Relaxed structures from a DFT study of interstitial O in amorphous In-Zn oxide (In:Zn = 1:1)

They can include metastable forms and reference structures, such as a clean host or a free molecule. Learned potentials proposed many of the starting structures, and made any amorphous part.

A periodic cell (In36O91Zn36), relaxed in r2SCAN:
163
Lattice="12.8149 0 0 0 12.8149 0 0 0 12.8149" pbc="T T T"
O 1.815 2.136 0.022
O 11.164 11.895 0.369
O 3.027 9.325 0.535
O 1.153 11.584 0.471
In 5.217 12.77 0.502
O 6.48 1.674 0.719
In 9.665 10.406 0.687
Zn 4.894 9.009 0.857
O 8.905 3.659 1.082
O 5.511 10.847 1.241
Zn 11.843 1.942 1.393
In 4.469 5.603 1.378
O 0.455 6.49 1.409
O 3.846 3.508 1.481
O 11.63 3.854 1.524
Zn 7.77 5.174 1.458
In 8.358 0.91 1.609
O 8.366 6.984 1.556
In 10.557 7.151 1.561
Zn 12.612 12.308 1.632
Zn 2.187 10.486 1.813
O 5.493 7.509 1.866
O 10.757 9.119 1.955
O 8.578 11.71 1.964
In 2.312 2.08 2.108
O 4.131 0.907 2.301
O 0.443 1.163 2.426
O 6.184 4.629 2.395
O 10.196 1.435 2.486
In 5.532 2.563 2.469
Zn 6.894 10.987 2.591
Zn 1.556 7.299 2.814
In 12.696 4.956 2.94
Zn 7.272 7.892 2.853
In 9.898 3.539 2.964
O 1.147 9.139 3.047
O 10.72 5.872 3.136
O 3.308 6.28 3.05
O 12.046 11.5 3.232
O 7.249 1.614 3.326
O 1.534 3.589 3.362
Zn 12.034 9.558 3.382
O 2.532 11.539 3.456
Zn 4.641 7.557 3.673
Zn 10.541 12.729 3.716
O 7.504 9.554 3.779
Zn 4.046 12.694 4.022
O 11.575 3.482 4.195
O 5.921 11.874 4.218
O 8.534 4.462 4.346
Zn 0.216 2.216 4.436
In 6.423 4.92 4.444
O 0.879 6.126 4.396
O 4.676 3.675 4.536
In 2.803 4.791 4.485
O 6.398 7.021 4.451
Zn 2.395 9.776 4.463
O 4.135 9.085 4.586
In 0.711 12.191 4.587
Zn 9.757 6.139 4.729
O 1.762 1.145 4.9
In 7.313 0.474 5.115
O 11.818 0.614 5.083
O 11.207 9.672 5.145
O 9.173 12.208 5.054
In 9.167 9.9 5.191
In 5.775 10.081 5.329
O 9.205 7.698 5.688
O 4.363 0.856 5.801
O 1.244 10.543 5.845
Zn 11.3 3.585 6.104
O 7.108 2.324 6.17
Zn 5.082 2.659 6.179
O 10.256 5.215 6.435
O 2.818 5.609 6.405
O 0.331 3.79 6.481
In 8.506 3.888 6.497
O 6.769 5.235 6.48
In 0.648 5.883 6.502
In 7.202 7.415 6.454
O 7.489 9.716 6.503
Zn 2.529 1.077 6.614
Zn 12.476 9.527 6.582
In 10.609 0.241 6.746
O 10.096 2.315 6.993
O 4.613 10.643 7.047
O 12.394 7.577 7.198
O 6.954 12.681 7.174
Zn 2.632 10.515 7.305
Zn 4.959 12.506 7.251
Zn 3.636 7.183 7.416
O 5.433 7.891 7.449
In 10.335 7.038 7.578
O 9.82 11.335 7.651
Zn 0.296 2.373 7.843
O 12.376 0.591 7.859
O 2.455 8.656 7.864
Zn 7.894 11.166 7.869
O 2.286 2.575 7.978
Zn 5.622 5.151 8.033
O 2.478 12.417 8.001
O 5.239 3.152 8.07
O 8.257 6.833 8.186
Zn 2.642 4.493 8.306
In 6.939 1.781 8.378
O 12.685 10.158 8.44
Zn 5.334 9.494 8.497
O 8.297 3.671 8.556
O 1.031 5.728 8.65
O 3.929 5.821 8.865
O 5.036 0.565 8.996
O 10.126 8.645 9.028
In 0.973 7.934 9.088
In 0.656 12.116 9.081
In 9.997 2.573 9.217
O 8.768 0.871 9.277
Zn 8.17 8.372 9.345
In 10.787 10.55 9.296
O 12.044 3.046 9.421
O 10.618 5.92 9.44
O 7.194 9.996 9.355
In 3.252 1.496 9.497
Zn 12.312 5.038 9.592
In 8.377 5.399 9.847
O 6.255 5.357 9.874
Zn 5.388 3.612 10.194
O 4.622 10.178 10.241
O 1.41 0.895 10.405
Zn 4.885 12.093 10.361
O 11.622 12.107 10.442
O 6.669 2.221 10.587
O 3.528 3.262 10.57
O 1.373 10.726 10.663
Zn 7.75 0.415 10.837
O 2.63 7.605 10.754
In 4.509 6.452 10.851
O 8.504 7.239 10.936
In 10.663 7.589 10.903
O 12.789 7.665 10.903
O 9.401 3.796 11.009
In 0.471 2.589 11.2
In 2.933 9.569 11.307
In 6.56 9.972 11.409
O 0.102 4.65 11.51
O 10.754 9.635 11.622
O 6.481 12.05 11.571
O 3.825 0.038 11.807
Zn 10.658 0.41 11.784
O 5.657 8.056 11.89
In 12.511 10.729 11.909
Zn 1.985 0.174 12.213
In 7.784 2.942 12.181
In 1.164 6.429 12.2
O 8.887 1.006 12.332
O 11.577 2.066 12.262
Zn 3.231 3.539 12.422
In 10.879 4.236 12.443
O 5.526 5.024 12.369
O 6.995 5.024 12.408
O 3.099 5.589 12.497
O 10.676 6.295 12.561
Zn 7.536 7.491 12.592
O 7.979 9.443 12.801

A periodic cell (In36O91Zn36), relaxed in HSE06:
163
Lattice="12.8149 0 0 0 12.8149 0 0 0 12.8149" pbc="T T T"
O 1.14 11.578 0.444
O 11.151 11.861 0.393
O 3.068 9.381 0.496
In 5.206 12.783 0.493
O 6.456 1.683 0.712
Zn 4.92 9.03 0.832
In 9.72 10.35 0.831
O 8.887 3.712 1.056
O 5.561 10.876 1.213
Zn 11.788 1.928 1.41
Zn 7.713 5.215 1.413
In 4.423 5.628 1.368
O 3.825 3.537 1.453
O 11.618 3.838 1.531
O 0.391 6.472 1.516
O 8.359 7.009 1.519
In 8.323 0.906 1.612
In 10.563 7.176 1.564
Zn 12.627 12.294 1.626
Zn 2.17 10.481 1.783
O 5.468 7.515 1.855
O 8.592 11.727 1.992
In 2.292 2.11 2.062
O 4.102 0.946 2.28
O 10.534 9.056 2.283
O 0.439 1.171 2.388
In 5.509 2.59 2.441
O 6.153 4.649 2.388
O 10.14 1.462 2.492
Zn 6.898 11.014 2.61
Zn 7.275 7.897 2.845
In 9.874 3.571 2.946
Zn 1.529 7.282 2.892
In 12.653 4.928 2.985
O 1.134 9.132 3.035
O 10.675 5.847 3.12
O 3.3 6.283 3.068
O 12.044 11.493 3.221
O 7.187 1.604 3.307
O 1.531 3.58 3.359
O 2.528 11.54 3.421
Zn 12.025 9.552 3.451
Zn 4.663 7.549 3.671
Zn 10.522 12.726 3.694
O 7.495 9.562 3.774
Zn 4.022 12.722 4.001
O 11.553 3.453 4.185
O 5.899 11.883 4.227
O 8.522 4.45 4.342
Zn 0.198 2.171 4.394
In 6.434 4.934 4.434
O 0.859 6.089 4.42
O 6.424 7.022 4.447
Zn 2.432 9.782 4.409
O 4.687 3.705 4.532
In 2.803 4.776 4.468
O 4.158 9.073 4.592
In 0.702 12.152 4.583
Zn 9.76 6.151 4.738
O 1.729 1.099 4.905
O 9.14 12.236 5.021
In 7.294 0.483 5.103
O 11.816 0.587 5.066
O 11.212 9.722 5.216
In 9.175 9.899 5.154
In 5.772 10.095 5.324
O 9.227 7.717 5.7
O 4.34 0.872 5.793
O 1.284 10.517 5.795
Zn 11.281 3.613 6.085
O 7.117 2.328 6.164
Zn 5.092 2.658 6.157
O 10.231 5.229 6.443
O 2.822 5.577 6.382
O 0.298 3.785 6.502
In 8.502 3.895 6.487
O 6.81 5.27 6.464
In 0.668 5.85 6.519
In 7.243 7.438 6.46
O 7.487 9.725 6.468
Zn 2.511 1.063 6.61
Zn 12.577 9.436 6.563
In 10.597 0.281 6.703
O 10.083 2.33 6.98
O 4.611 10.633 7.05
O 12.397 7.516 7.191
Zn 4.916 12.51 7.247
O 6.907 12.705 7.162
Zn 3.683 7.167 7.344
Zn 2.618 10.48 7.295
O 5.469 7.881 7.452
In 10.371 7.046 7.607
O 9.747 11.394 7.552
O 2.394 8.575 7.742
Zn 7.841 11.177 7.833
O 12.305 0.6 7.917
Zn 0.264 2.375 7.862
O 2.269 2.545 7.975
O 5.262 3.191 8.042
Zn 5.665 5.183 8.015
O 2.464 12.395 7.994
O 8.317 6.91 8.205
Zn 2.707 4.45 8.3
O 12.707 10.304 8.305
In 6.925 1.796 8.358
O 8.306 3.71 8.544
Zn 5.37 9.497 8.495
O 1.068 5.624 8.661
O 3.958 5.822 8.838
O 4.992 0.61 8.978
In 10.831 10.619 9.055
In 0.659 12.124 9.075
In 9.97 2.587 9.2
In 1.251 7.702 9.182
O 10.237 8.696 9.172
O 8.741 0.906 9.256
O 7.23 9.996 9.35
O 12.004 3.031 9.443
Zn 8.271 8.409 9.428
In 3.214 1.504 9.508
O 10.65 5.94 9.455
Zn 12.317 5.014 9.628
In 8.411 5.427 9.832
O 6.289 5.398 9.864
Zn 5.386 3.64 10.141
O 4.655 10.23 10.226
Zn 4.893 12.143 10.348
O 1.38 0.88 10.403
O 3.534 3.27 10.541
O 11.511 11.953 10.484
O 6.663 2.252 10.563
O 2.869 7.727 10.619
O 1.327 10.692 10.648
Zn 7.741 0.464 10.832
In 4.601 6.523 10.802
O 0.114 7.482 10.895
O 9.372 3.804 11.007
O 8.597 7.213 10.966
In 10.771 7.561 10.964
In 0.395 2.529 11.219
In 2.961 9.652 11.291
In 6.588 10.044 11.396
O 0.043 4.564 11.55
O 6.47 12.098 11.555
O 3.81 0.019 11.815
Zn 10.605 0.341 11.826
O 5.74 8.12 11.878
In 12.496 10.666 11.927
Zn 1.976 0.178 12.218
In 7.75 2.952 12.176
O 11.024 9.277 12.191
O 8.852 1.028 12.348
O 11.524 2.009 12.274
O 5.461 5.084 12.345
Zn 3.197 3.596 12.382
O 6.893 4.983 12.405
In 1.02 6.278 12.357
In 10.807 4.195 12.479
O 3.006 5.641 12.515
O 10.784 6.257 12.611
Zn 7.607 7.597 12.576
O 8.083 9.535 12.695
O 1.808 2.151 12.802

A periodic cell (In36O90Zn36), relaxed in r2SCAN:
162
Lattice="12.8149 0 0 0 12.8149 0 0 0 12.8149" pbc="T T T"
O 1.838 2.152 0.016
O 11.156 11.919 0.361
O 3.031 9.331 0.528
O 1.148 11.588 0.469
In 5.221 12.78 0.515
O 6.466 1.687 0.736
In 9.651 10.42 0.671
Zn 4.891 9.019 0.864
O 8.907 3.687 1.082
In 4.743 5.548 1.246
O 5.523 10.851 1.239
O 0.676 6.407 1.336
Zn 11.859 1.974 1.387
O 3.942 3.506 1.413
Zn 7.746 5.191 1.443
O 11.626 3.885 1.52
In 8.387 0.963 1.567
O 8.358 6.993 1.576
In 10.482 7.18 1.568
Zn 12.606 12.334 1.623
O 5.573 7.529 1.827
Zn 2.18 10.489 1.808
O 10.771 9.142 1.928
O 8.574 11.748 1.926
In 2.345 2.105 2.089
O 4.136 0.919 2.322
O 0.463 1.184 2.404
O 10.219 1.461 2.485
In 5.559 2.554 2.522
O 6.246 4.588 2.521
Zn 6.911 11.018 2.587
Zn 1.692 7.295 2.726
In 12.747 4.99 2.89
O 3.425 6.23 2.933
Zn 7.297 7.918 2.88
In 9.916 3.568 2.967
O 1.173 9.111 3.026
O 10.79 5.939 3.151
O 12.061 11.504 3.221
O 7.29 1.602 3.325
O 1.57 3.598 3.335
Zn 12.058 9.554 3.356
O 2.54 11.527 3.456
Zn 4.669 7.534 3.622
Zn 10.553 12.746 3.705
O 7.53 9.587 3.781
Zn 4.037 12.696 4.032
O 11.612 3.515 4.181
O 5.923 11.885 4.217
O 0.955 6.144 4.346
Zn 0.235 2.225 4.399
O 8.581 4.486 4.376
In 2.853 4.828 4.423
In 6.442 4.934 4.516
O 6.413 7.044 4.476
Zn 2.408 9.759 4.453
O 4.683 3.668 4.564
O 4.152 9.056 4.561
In 0.718 12.189 4.581
Zn 9.803 6.155 4.745
O 1.771 1.142 4.88
In 7.334 0.476 5.111
O 11.829 0.625 5.075
O 11.221 9.678 5.119
O 9.193 12.215 5.053
In 9.184 9.916 5.205
In 5.779 10.08 5.307
O 9.224 7.71 5.716
O 4.36 0.851 5.813
O 1.26 10.54 5.838
Zn 11.322 3.591 6.088
O 7.121 2.332 6.167
Zn 5.083 2.649 6.186
O 2.838 5.629 6.367
O 0.347 3.807 6.482
In 8.543 3.885 6.501
O 10.289 5.227 6.453
O 6.814 5.26 6.524
In 0.667 5.898 6.455
In 7.218 7.447 6.474
O 7.486 9.726 6.503
Zn 2.519 1.091 6.599
Zn 12.476 9.537 6.561
In 10.618 0.255 6.743
O 10.114 2.331 7.004
O 4.619 10.639 7.034
O 12.4 7.586 7.172
Zn 4.977 12.5 7.248
O 6.967 12.684 7.17
Zn 2.639 10.527 7.304
Zn 3.638 7.198 7.381
O 5.447 7.878 7.502
In 10.344 7.04 7.598
O 9.825 11.339 7.646
Zn 0.281 2.395 7.847
O 12.386 0.602 7.851
O 2.472 8.671 7.877
Zn 7.899 11.168 7.88
O 2.283 2.575 7.963
O 2.471 12.432 8.014
O 5.272 3.175 8.061
Zn 5.657 5.179 8.058
O 8.25 6.849 8.22
Zn 2.634 4.501 8.251
In 6.955 1.781 8.372
O 12.672 10.157 8.426
Zn 5.34 9.51 8.504
O 8.292 3.691 8.558
O 1.044 5.746 8.613
O 3.942 5.817 8.82
O 5.039 0.578 8.987
In 0.943 7.964 9.053
O 10.128 8.638 9.053
In 0.633 12.114 9.081
O 8.755 0.898 9.289
In 9.978 2.598 9.256
In 10.776 10.549 9.302
O 12.026 3.067 9.431
Zn 8.177 8.375 9.402
O 7.205 10.003 9.369
In 3.205 1.437 9.467
O 10.624 5.917 9.455
Zn 12.34 5.066 9.593
In 8.375 5.411 9.842
O 6.216 5.326 9.989
Zn 5.319 3.566 10.107
O 4.628 10.205 10.244
O 1.38 0.885 10.419
Zn 4.916 12.124 10.374
O 11.604 12.117 10.439
O 3.487 3.213 10.537
O 6.644 2.255 10.601
O 1.352 10.716 10.652
In 4.527 6.522 10.76
O 2.628 7.619 10.755
Zn 7.74 0.522 10.899
In 10.678 7.578 10.929
O 12.801 7.639 10.872
O 8.498 7.21 10.98
O 9.304 3.839 11.051
In 0.487 2.615 11.198
In 2.935 9.598 11.303
In 6.57 9.998 11.428
O 0.167 4.671 11.492
O 10.754 9.638 11.621
O 6.497 12.078 11.585
O 3.82 0.018 11.821
Zn 10.639 0.445 11.786
O 5.633 8.067 11.853
In 12.499 10.748 11.912
In 1.289 6.418 12.136
Zn 1.982 0.187 12.224
In 7.567 3.148 12.239
O 8.899 1.11 12.328
O 11.584 2.103 12.253
Zn 3.292 3.5 12.392
O 3.399 5.574 12.371
In 10.828 4.233 12.45
O 10.725 6.3 12.591
Zn 7.449 7.434 12.606
O 6.505 5.032 12.716
O 7.975 9.41 12.803

A periodic cell (In36O91Zn36, charge -1, net moment 1 μB), relaxed in r2SCAN:
163
Lattice="12.8149 0 0 0 12.8149 0 0 0 12.8149" pbc="T T T"
O 8.068 9.549 0.021
O 2.435 5.601 0.233
O 1.22 11.464 0.299
O 11.285 11.831 0.265
O 3.179 9.271 0.648
In 5.241 12.675 0.6
O 6.524 1.544 0.728
In 9.778 10.44 0.687
Zn 5.053 9.023 0.934
Zn 11.774 1.926 1.337
O 8.744 3.376 1.281
Zn 7.732 5.076 1.258
In 4.426 5.622 1.331
O 5.732 10.807 1.299
O 3.91 3.501 1.365
O 11.571 3.861 1.503
O 8.436 6.883 1.51
Zn 12.737 12.286 1.484
In 10.643 7.028 1.589
In 8.398 0.979 1.695
O 0.139 6.564 1.653
Zn 2.192 10.428 1.778
O 5.556 7.437 1.853
O 10.781 9.03 1.882
In 2.364 2.092 2.034
O 8.814 11.765 2.105
O 4.153 0.892 2.269
O 0.468 1.172 2.252
O 6.163 4.655 2.332
In 5.57 2.566 2.402
O 10.268 1.421 2.547
Zn 7.092 11.004 2.647
Zn 1.525 7.236 2.916
Zn 7.348 7.782 2.853
In 9.892 3.519 3.036
In 12.656 4.879 3.038
O 3.302 6.284 3.033
O 1.135 9.09 2.997
O 12.082 11.445 3.039
O 10.617 5.729 3.185
O 1.552 3.564 3.308
Zn 12.02 9.518 3.323
O 7.199 1.595 3.393
O 2.589 11.449 3.398
Zn 10.457 12.519 3.605
Zn 4.683 7.5 3.66
O 7.552 9.476 3.756
Zn 4.069 12.64 3.969
Zn 0.11 1.973 4.186
O 5.97 11.831 4.194
O 11.636 3.411 4.302
O 8.465 4.375 4.389
In 6.395 4.873 4.431
O 0.887 6.033 4.444
Zn 2.441 9.678 4.379
O 4.65 3.646 4.482
In 2.794 4.788 4.474
O 6.431 6.972 4.458
In 0.692 12.034 4.486
O 4.176 9.01 4.605
O 1.736 1.021 4.66
Zn 9.64 6.102 4.745
O 11.798 0.456 4.943
O 11.176 9.816 5.068
O 9.111 12.232 5.093
In 7.226 0.476 5.209
In 9.147 9.861 5.201
In 5.81 10.054 5.309
O 4.374 0.781 5.728
O 9.141 7.686 5.665
O 1.204 10.406 5.698
Zn 4.973 2.613 6.127
Zn 11.348 3.725 6.178
O 7.002 2.319 6.282
O 2.913 5.793 6.276
Zn 2.436 0.865 6.405
O 10.074 5.175 6.443
O 6.649 5.189 6.521
In 7.184 7.339 6.506
Zn 12.465 9.451 6.512
O 7.501 9.742 6.523
In 10.629 0.241 6.641
In 8.418 3.848 6.553
In 0.871 6.168 6.643
O 12.188 7.55 6.789
O 10.115 2.32 6.976
O 4.65 10.608 7.001
Zn 2.653 10.368 7.126
O 12.809 4.311 7.234
Zn 3.724 7.249 7.307
Zn 4.814 12.489 7.311
O 6.829 12.701 7.275
O 2.171 2.419 7.509
In 10.339 6.995 7.538
O 5.493 7.951 7.533
O 2.318 8.546 7.615
O 12.415 0.558 7.733
O 9.828 11.423 7.688
O 2.481 12.203 7.722
Zn 0.283 2.373 7.807
Zn 7.912 11.247 7.85
O 5.006 3.102 8.048
Zn 5.502 5.004 8.12
O 8.294 6.824 8.216
O 12.721 10.121 8.38
In 6.777 1.855 8.529
Zn 5.472 9.611 8.486
O 8.245 3.67 8.635
O 3.952 5.989 8.853
O 0.928 6.284 8.907
O 10.219 8.64 8.943
O 4.877 0.651 9.044
In 0.78 12.133 8.97
In 3.364 2.069 9.114
In 9.994 2.525 9.16
Zn 12.29 4.935 9.23
O 8.646 0.921 9.319
Zn 8.271 8.393 9.324
In 10.833 10.576 9.255
O 12.046 2.915 9.44
Zn 2.364 5.168 9.401
In 1.231 8.436 9.389
O 7.361 10.05 9.38
O 10.652 5.928 9.457
O 6.31 5.607 9.815
In 8.443 5.407 9.946
O 1.695 0.862 10.23
O 4.789 10.267 10.206
O 2.596 3.561 10.402
O 11.819 12.1 10.376
Zn 4.812 12.221 10.401
O 1.466 10.507 10.454
In 4.744 6.941 10.588
O 6.488 2.43 10.675
O 2.921 7.968 10.697
In 10.755 7.649 10.832
Zn 7.863 0.311 10.889
In 0.659 2.563 11.042
O 9.558 3.69 10.975
O 8.633 7.293 10.964
Zn 5.825 4.187 11.067
O 0.063 8.087 11.213
O 0.107 4.653 11.373
O 10.68 9.735 11.445
In 6.683 10.089 11.399
In 3.154 9.907 11.515
O 6.458 12.152 11.575
Zn 10.842 0.38 11.725
In 12.598 10.551 11.783
O 5.854 8.188 11.922
O 4.527 5.28 12.002
O 3.764 12.117 12.048
Zn 2.071 0.185 12.079
O 11.769 2.028 12.205
In 7.981 2.805 12.16
O 7.333 4.83 12.196
O 9.026 0.9 12.346
In 11.064 4.183 12.302
Zn 3.033 3.796 12.363
In 0.627 6.451 12.405
O 11.002 6.314 12.501
Zn 7.693 7.593 12.618
O 1.992 2.067 12.737

A periodic cell (In36O91Zn36, charge -1, net moment 1 μB), relaxed in HSE06:
163
Lattice="12.8149 0 0 0 12.8149 0 0 0 12.8149" pbc="T T T"
O 2.41 5.623 0.257
O 1.198 11.481 0.305
O 11.261 11.834 0.269
O 3.194 9.3 0.631
In 5.24 12.647 0.6
O 6.51 1.502 0.741
In 9.773 10.441 0.698
Zn 5.061 9.025 0.927
Zn 11.754 1.943 1.332
O 8.701 3.351 1.326
Zn 7.732 5.078 1.272
O 5.739 10.806 1.325
O 3.909 3.5 1.379
In 4.468 5.597 1.357
O 11.536 3.875 1.489
O 8.442 6.887 1.501
Zn 12.717 12.287 1.498
O 0.157 6.525 1.631
In 10.635 7.021 1.578
In 8.385 0.978 1.701
O 5.552 7.428 1.847
Zn 2.183 10.431 1.766
O 10.787 9.018 1.859
In 2.357 2.095 2.032
O 8.8 11.767 2.097
O 0.456 1.189 2.234
O 4.135 0.897 2.269
O 6.167 4.621 2.344
In 5.572 2.538 2.383
O 10.254 1.422 2.55
Zn 7.085 11.01 2.684
Zn 7.338 7.772 2.849
Zn 1.518 7.221 2.904
In 9.886 3.514 3.035
In 12.648 4.865 3.027
O 3.312 6.271 3.025
O 1.138 9.077 2.987
O 12.084 11.448 3.059
O 10.62 5.737 3.174
O 1.557 3.57 3.295
Zn 12.016 9.519 3.314
O 7.172 1.569 3.399
O 2.577 11.454 3.394
Zn 10.451 12.532 3.626
Zn 4.691 7.493 3.664
O 7.568 9.461 3.75
Zn 4.07 12.641 3.971
Zn 0.089 1.949 4.168
O 5.97 11.821 4.239
O 11.628 3.407 4.283
O 8.469 4.357 4.393
In 6.403 4.845 4.437
O 0.875 6.016 4.425
O 6.437 6.933 4.444
Zn 2.445 9.687 4.36
O 4.642 3.673 4.513
In 2.79 4.793 4.464
In 0.69 12.025 4.5
O 4.191 9.029 4.572
O 1.708 1.008 4.673
Zn 9.644 6.085 4.744
O 11.795 0.44 4.964
O 11.157 9.788 5.063
O 9.11 12.242 5.112
In 7.234 0.474 5.222
In 9.139 9.835 5.179
In 5.798 10.045 5.346
O 4.355 0.794 5.739
O 9.128 7.671 5.659
O 1.208 10.397 5.691
Zn 4.984 2.616 6.139
Zn 11.324 3.718 6.161
O 7.013 2.32 6.286
O 2.877 5.801 6.261
Zn 2.428 0.883 6.414
O 10.063 5.173 6.445
O 6.659 5.179 6.521
In 7.188 7.312 6.488
Zn 12.467 9.439 6.511
O 7.519 9.768 6.502
In 8.416 3.848 6.562
In 0.844 6.138 6.623
In 10.63 0.248 6.658
O 12.184 7.531 6.784
O 10.11 2.318 6.986
O 4.64 10.633 7.009
Zn 2.64 10.39 7.141
O 12.794 4.292 7.207
Zn 3.714 7.249 7.3
Zn 4.829 12.51 7.312
O 6.835 12.723 7.287
O 5.484 7.995 7.407
O 2.176 2.43 7.534
In 10.332 6.996 7.529
O 12.408 0.567 7.746
O 2.34 8.571 7.658
O 9.836 11.469 7.739
O 2.454 12.22 7.736
Zn 0.284 2.376 7.825
Zn 7.923 11.254 7.839
O 5.026 3.094 8.072
Zn 5.537 4.996 8.148
O 8.293 6.828 8.203
O 12.727 10.135 8.376
In 6.788 1.862 8.538
Zn 5.461 9.599 8.47
O 8.254 3.691 8.639
O 3.991 6.013 8.853
O 0.955 6.251 8.874
O 10.226 8.648 8.924
In 0.766 12.142 8.971
O 4.873 0.653 9.063
In 3.367 2.055 9.118
In 9.988 2.538 9.158
Zn 12.293 4.941 9.205
O 8.636 0.959 9.344
Zn 2.409 5.147 9.348
Zn 8.289 8.398 9.309
In 10.857 10.572 9.252
O 10.66 5.942 9.439
In 1.252 8.406 9.397
O 7.335 10.03 9.354
O 12.039 2.931 9.451
O 6.322 5.616 9.845
In 8.449 5.423 9.941
O 1.682 0.864 10.238
O 4.778 10.25 10.203
O 2.609 3.551 10.392
O 11.817 12.108 10.377
Zn 4.805 12.203 10.407
O 1.454 10.486 10.473
In 4.739 6.907 10.637
O 6.54 2.413 10.712
O 2.93 7.945 10.717
In 10.765 7.656 10.807
Zn 7.789 0.407 10.926
O 8.66 7.297 10.947
In 0.666 2.563 11.038
O 9.588 3.713 10.97
Zn 5.861 4.195 11.105
O 0.065 8.028 11.155
O 0.131 4.645 11.385
O 10.732 9.728 11.427
In 6.689 10.085 11.366
In 3.152 9.89 11.5
O 6.447 12.127 11.572
Zn 10.827 0.393 11.733
In 12.594 10.604 11.777
O 5.867 8.194 11.913
O 4.487 5.274 12.044
Zn 2.077 0.191 12.084
O 3.761 12.118 12.058
O 11.781 2.035 12.198
In 8.035 2.848 12.172
O 7.379 4.845 12.205
In 11.093 4.19 12.279
O 9.018 0.934 12.36
Zn 3.074 3.764 12.354
In 0.574 6.451 12.387
O 11.016 6.323 12.494
Zn 7.715 7.604 12.598
O 1.997 2.078 12.739
O 8.097 9.565 12.777

A periodic cell (In36O91Zn36, charge -2), relaxed in r2SCAN:
163
Lattice="12.8149 0 0 0 12.8149 0 0 0 12.8149" pbc="T T T"
O 8.068 9.564 0.012
O 1.222 11.47 0.299
O 11.289 11.828 0.266
O 2.304 5.551 0.406
In 5.233 12.673 0.602
O 6.515 1.535 0.723
O 3.18 9.273 0.651
In 9.769 10.457 0.691
Zn 5.059 9.025 0.937
Zn 7.682 5.082 1.22
Zn 11.766 1.929 1.337
O 8.684 3.355 1.322
In 4.307 5.641 1.299
O 5.723 10.809 1.315
O 3.889 3.495 1.401
O 11.558 3.863 1.492
O 8.415 6.885 1.5
Zn 12.741 12.296 1.481
In 10.618 7.038 1.597
In 8.376 0.989 1.705
O 0.018 6.643 1.716
Zn 2.196 10.434 1.777
O 5.525 7.434 1.854
O 10.724 9.046 1.915
In 2.358 2.123 2.003
O 8.802 11.775 2.114
O 0.472 1.181 2.244
O 4.139 0.884 2.261
O 6.131 4.672 2.311
In 5.557 2.577 2.378
O 10.26 1.424 2.542
Zn 7.082 11.008 2.66
Zn 7.324 7.783 2.835
Zn 1.504 7.227 2.908
In 9.878 3.526 3.036
In 12.64 4.894 3.026
O 1.134 9.094 2.995
O 12.081 11.449 3.033
O 3.285 6.301 3.08
O 10.568 5.703 3.177
O 1.522 3.551 3.334
Zn 12.018 9.518 3.31
O 7.166 1.59 3.4
O 2.584 11.45 3.399
Zn 10.454 12.527 3.599
Zn 4.682 7.499 3.664
O 7.549 9.47 3.752
Zn 4.065 12.649 3.965
Zn 0.128 1.987 4.18
O 5.963 11.821 4.209
O 11.628 3.412 4.293
O 8.446 4.36 4.402
In 6.383 4.874 4.409
Zn 2.438 9.678 4.375
O 4.638 3.655 4.503
In 2.778 4.784 4.482
O 0.867 6.026 4.452
O 6.437 6.971 4.452
In 0.687 12.033 4.486
O 4.175 9.021 4.597
O 1.736 1.01 4.671
Zn 9.625 6.095 4.745
O 11.799 0.463 4.932
O 11.181 9.828 5.064
O 9.109 12.24 5.091
In 7.214 0.474 5.213
In 9.15 9.856 5.183
In 5.809 10.04 5.328
O 4.384 0.784 5.732
O 9.146 7.686 5.658
O 1.205 10.405 5.701
Zn 4.976 2.622 6.137
Zn 11.349 3.722 6.168
O 7.005 2.313 6.293
O 2.897 5.785 6.291
Zn 2.446 0.856 6.409
O 10.076 5.173 6.44
O 6.643 5.185 6.512
In 7.194 7.325 6.496
Zn 12.462 9.457 6.517
O 7.52 9.753 6.516
In 10.634 0.237 6.631
In 8.412 3.853 6.557
In 0.857 6.169 6.64
O 12.179 7.555 6.774
O 10.12 2.314 6.963
O 4.65 10.617 7.009
Zn 2.655 10.365 7.13
O 12.807 4.308 7.23
Zn 3.724 7.241 7.31
Zn 4.819 12.494 7.32
O 6.833 12.7 7.283
O 5.486 7.983 7.45
O 2.188 2.419 7.5
In 10.342 6.989 7.54
O 2.327 8.549 7.632
O 12.424 0.554 7.722
O 9.841 11.421 7.686
O 2.485 12.199 7.726
Zn 0.3 2.372 7.799
Zn 7.924 11.247 7.848
O 5.022 3.101 8.061
Zn 5.523 5.004 8.133
O 8.302 6.822 8.208
O 12.727 10.125 8.382
In 6.799 1.852 8.528
Zn 5.465 9.592 8.485
O 8.267 3.666 8.637
O 3.971 5.999 8.856
O 0.925 6.293 8.892
O 10.235 8.64 8.94
In 0.785 12.133 8.972
O 4.88 0.656 9.051
In 3.37 2.081 9.119
In 10.015 2.504 9.142
Zn 12.3 4.931 9.248
O 8.671 0.897 9.314
Zn 8.284 8.393 9.313
In 10.841 10.578 9.259
O 12.07 2.903 9.428
Zn 2.371 5.181 9.373
In 1.249 8.423 9.412
O 7.358 10.042 9.364
O 10.659 5.929 9.458
O 6.338 5.595 9.809
In 8.457 5.404 9.979
O 1.706 0.859 10.222
O 4.79 10.268 10.194
O 2.575 3.576 10.374
O 11.834 12.099 10.379
Zn 4.808 12.22 10.402
O 1.477 10.491 10.457
O 6.57 2.378 10.686
In 4.749 6.856 10.658
O 2.946 7.947 10.707
In 10.775 7.649 10.836
Zn 7.822 0.365 10.894
O 9.631 3.651 10.948
In 0.672 2.571 11.038
O 8.649 7.323 10.953
Zn 5.895 4.153 11.088
O 0.077 8.081 11.243
O 0.114 4.674 11.35
O 10.689 9.739 11.441
In 6.686 10.086 11.382
In 3.17 9.888 11.513
O 6.451 12.144 11.575
Zn 10.847 0.38 11.725
In 12.609 10.543 11.787
O 5.86 8.189 11.926
O 4.596 5.2 12.018
O 3.76 12.104 12.047
Zn 2.08 0.197 12.079
O 7.497 4.85 12.121
O 11.787 2.021 12.206
In 8.063 2.814 12.157
Zn 2.986 3.915 12.348
In 11.097 4.2 12.286
O 9.033 0.886 12.354
O 10.983 6.317 12.505
In 0.649 6.452 12.481
Zn 7.705 7.601 12.605
O 2.006 2.081 12.71
